Relaxed structures from a DFT study of VCl4 (P21/c)

They can include metastable forms and reference structures, such as a clean host or a free molecule. Learned potentials proposed many of the starting structures, and made any amorphous part.

A crystal (VCl4, net moment 4 μB), relaxed in rev-vdW-DF2:
{"group": "P2_1/c", "cell": {"a": 9.499, "b": 6.393, "c": 9.632, "beta": 102.28}, "sites": [["Cl", "4e", 0.075, 0.5862, 0.1949], ["Cl", "4e", 0.1892, 0.1092, 0.077], ["Cl", "4e", 0.3092, 0.5816, 0.9584], ["Cl", "4e", 0.4303, 0.0729, 0.8098], ["V", "4e", 0.2499, 0.0747, 0.6337]]}
